Relaxed structures from a DFT study of a free-standing 0.46 nm thick (111) film of Mo3Al (Pm-3n); 7 atomic layers, both faces Al-terminated

They can include metastable forms, forms that only their symmetry keeps from distorting, and reference structures, such as a clean host or a free molecule. Many lattices were held, and may come from another functional.

A film (4 Al and 9 Mo atoms), relaxed in PBEsol:
13
Lattice="7.0005 0 0 3.5002 6.0626 0 0 0 19.3" pbc="T T F"
Al 0 0 7.721
Mo 6.017 2.646 8.529
Mo 8.701 3.888 8.529
Mo 6.284 5.592 8.529
Al 3.5 2.021 8.634
Mo 5.194 0 9.65
Mo 0.903 1.565 9.65
Mo 4.404 4.498 9.65
Al 7 4.042 10.666
Mo 2.783 0.471 10.771
Mo 5.201 2.175 10.771
Mo 2.516 3.417 10.771
Al 0 0 11.579

A film (4 Al and 9 Mo atoms), relaxed in r2SCAN:
13
Lattice="7.0005 0 0 3.5002 6.0626 0 0 0 19.3" pbc="T T F"
Al 0 0 7.718
Mo 6.002 2.639 8.512
Mo 8.715 3.878 8.512
Mo 6.285 5.608 8.512
Al 3.5 2.021 8.663
Mo 5.196 0 9.65
Mo 0.902 1.563 9.65
Mo 4.403 4.5 9.65
Al 7 4.042 10.637
Mo 2.785 0.455 10.788
Mo 5.214 2.184 10.788
Mo 2.502 3.424 10.788
Al 0 0 11.582
